Relaxed structures from a DFT study of CH3O adsorbed on Al/Co-terminated CoAl(110)

They can include metastable forms and reference structures, such as a clean host or a free molecule. Learned potentials proposed many of the starting structures, and made any amorphous part.

A slab (Al32CCo32H3O), relaxed in rev-vdW-DF2 with the first 32 atoms held:
69
Lattice="9.8332 0 0 -3.2777 9.2708 0 0 0 22.5" pbc="T T F"
Al 0 0 6
Co 2.458 0 6
Al 4.917 0 6
Co 7.375 0 6
Co -0.819 2.318 6
Al 1.639 2.318 6
Co 4.097 2.318 6
Al 6.555 2.318 6
Al -1.639 4.635 6
Co 0.819 4.635 6
Al 3.278 4.635 6
Co 5.736 4.635 6
Co -2.458 6.953 6
Al 0 6.953 6
Co 2.458 6.953 6
Al 4.917 6.953 6
Co 0.819 1.159 8.007
Al 3.278 1.159 8.007
Co 5.736 1.159 8.007
Al 8.194 1.159 8.007
Al 0 3.477 8.007
Co 2.458 3.477 8.007
Al 4.917 3.477 8.007
Co 7.375 3.477 8.007
Co -0.819 5.794 8.007
Al 1.639 5.794 8.007
Co 4.097 5.794 8.007
Al 6.555 5.794 8.007
Al -1.639 8.112 8.007
Co 0.819 8.112 8.007
Al 3.278 8.112 8.007
Co 5.736 8.112 8.007
Co 2.457 0.005 9.996
Al 4.921 0.007 10.009
Co 7.376 -0.001 10.004
Al 9.831 0.001 10.019
Al 1.635 2.316 10.003
Co 4.099 2.316 9.99
Al 6.55 2.312 10.009
Co 9.009 2.32 10.003
Co 0.814 4.639 10.043
Al 3.278 4.64 10.003
Co 5.731 4.635 9.996
Al 8.19 4.633 10.017
Co -2.449 6.947 10.013
Al 0.001 6.958 10.018
Co 2.454 6.957 10.003
Al 4.915 6.955 10.019
Co 0.814 1.18 11.941
Co 5.736 1.159 11.943
Co 2.497 3.45 11.894
Co 7.349 3.457 11.918
Co 4.075 5.792 11.941
Co -0.911 5.859 11.935
Co 0.829 8.142 11.918
Co 5.724 8.12 11.943
Al 3.281 1.161 12.148
Al 4.915 3.473 12.148
Al 6.511 5.795 12.131
Al -1.655 8.153 12.13
Al 8.191 1.16 12.157
Al 0 3.469 12.151
Al 1.646 5.797 12.152
Al 3.276 8.115 12.157
O 0.288 5.011 13.345
C 0.025 5.196 14.76
H -0.97 4.792 14.989
H 0.055 6.27 14.987
H 0.799 4.66 15.329

A slab (Al32CCo32H3O), relaxed in rev-vdW-DF2 with the first 32 atoms held:
69
Lattice="9.8332 0 0 -3.2777 9.2708 0 0 0 22.5" pbc="T T F"
Al 0 0 6
Co 2.458 0 6
Al 4.917 0 6
Co 7.375 0 6
Co -0.819 2.318 6
Al 1.639 2.318 6
Co 4.097 2.318 6
Al 6.555 2.318 6
Al -1.639 4.635 6
Co 0.819 4.635 6
Al 3.278 4.635 6
Co 5.736 4.635 6
Co -2.458 6.953 6
Al 0 6.953 6
Co 2.458 6.953 6
Al 4.917 6.953 6
Co 0.819 1.159 8.007
Al 3.278 1.159 8.007
Co 5.736 1.159 8.007
Al 8.194 1.159 8.007
Al 0 3.477 8.007
Co 2.458 3.477 8.007
Al 4.917 3.477 8.007
Co 7.375 3.477 8.007
Co -0.819 5.794 8.007
Al 1.639 5.794 8.007
Co 4.097 5.794 8.007
Al 6.555 5.794 8.007
Al -1.639 8.112 8.007
Co 0.819 8.112 8.007
Al 3.278 8.112 8.007
Co 5.736 8.112 8.007
Co 2.456 0.007 10.001
Co -0.806 2.314 9.994
Al 1.648 2.324 10.047
Co 4.093 2.313 10.006
Al 6.57 2.307 10.022
Al -1.635 4.633 9.991
Co 0.833 4.649 10.02
Al 3.282 4.632 9.991
Co 5.739 4.64 10.006
Co 2.451 6.935 10.02
Al 4.913 6.943 10.047
Al -0.018 6.966 10.021
Co 7.367 6.953 10.001
Al -3.273 9.268 10.01
Al 1.643 9.268 9.991
Co 4.106 9.26 9.994
Co 5.743 1.089 11.934
Co 7.443 3.493 11.933
Co -0.868 5.744 11.927
Co 0.85 8.174 11.927
Co 0.811 1.124 11.952
Co 2.608 3.503 11.978
Co 4.121 5.644 11.978
Co 5.766 8.132 11.952
Al 8.188 1.163 12.132
Al 5.056 3.378 12.094
Al 0.047 3.454 12.105
Al 1.486 5.902 12.136
Al -1.602 8.086 12.138
Al 3.314 8.075 12.104
Al 3.272 1.175 12.157
Al 6.538 5.794 12.156
O 2.665 5.068 13.289
C 2.758 5.005 14.725
H 3.642 4.41 14.994
H 1.848 4.53 15.12
H 2.857 6.027 15.121

A slab (Al32CCo32H3O), relaxed in rev-vdW-DF2 with the first 32 atoms held:
69
Lattice="9.8332 0 0 -3.2777 9.2708 0 0 0 22.5" pbc="T T F"
Al 0 0 6
Co 2.458 0 6
Al 4.917 0 6
Co 7.375 0 6
Co -0.819 2.318 6
Al 1.639 2.318 6
Co 4.097 2.318 6
Al 6.555 2.318 6
Al -1.639 4.635 6
Co 0.819 4.635 6
Al 3.278 4.635 6
Co 5.736 4.635 6
Co -2.458 6.953 6
Al 0 6.953 6
Co 2.458 6.953 6
Al 4.917 6.953 6
Co 0.819 1.159 8.007
Al 3.278 1.159 8.007
Co 5.736 1.159 8.007
Al 8.194 1.159 8.007
Al 0 3.477 8.007
Co 2.458 3.477 8.007
Al 4.917 3.477 8.007
Co 7.375 3.477 8.007
Co -0.819 5.794 8.007
Al 1.639 5.794 8.007
Co 4.097 5.794 8.007
Al 6.555 5.794 8.007
Al -1.639 8.112 8.007
Co 0.819 8.112 8.007
Al 3.278 8.112 8.007
Co 5.736 8.112 8.007
Co 2.451 0 10.001
Al 4.899 0.013 10.021
Co -0.811 2.307 9.995
Al 1.643 2.315 10.01
Co 4.095 2.325 10.001
Al 6.559 2.315 9.991
Al -1.624 4.625 10.021
Co 0.832 4.631 9.994
Al 3.286 4.642 10.046
Co 5.732 4.631 10.006
Al 4.921 6.95 9.991
Co -2.456 6.958 10.006
Al 0.004 6.95 9.991
Co 2.472 6.966 10.02
Co 4.09 9.253 10.02
Al 6.552 9.261 10.046
Co 5.767 1.222 11.926
Co 7.382 3.408 11.934
Co -0.752 5.81 11.933
Co 0.771 8.062 11.927
Co 0.85 1.178 11.952
Co 2.45 3.442 11.951
Co 4.246 5.822 11.978
Co 5.76 7.963 11.977
Al 3.315 1.133 12.138
Al 8.231 1.122 12.104
Al -0.006 3.481 12.131
Al 6.693 5.697 12.094
Al 1.686 5.773 12.105
Al 3.126 8.22 12.137
Al 4.911 3.493 12.157
Al -1.656 8.112 12.157
O 4.304 7.388 13.291
C 4.402 7.324 14.727
H 5.261 6.692 14.992
H 3.475 6.889 15.128
H 4.546 8.342 15.119
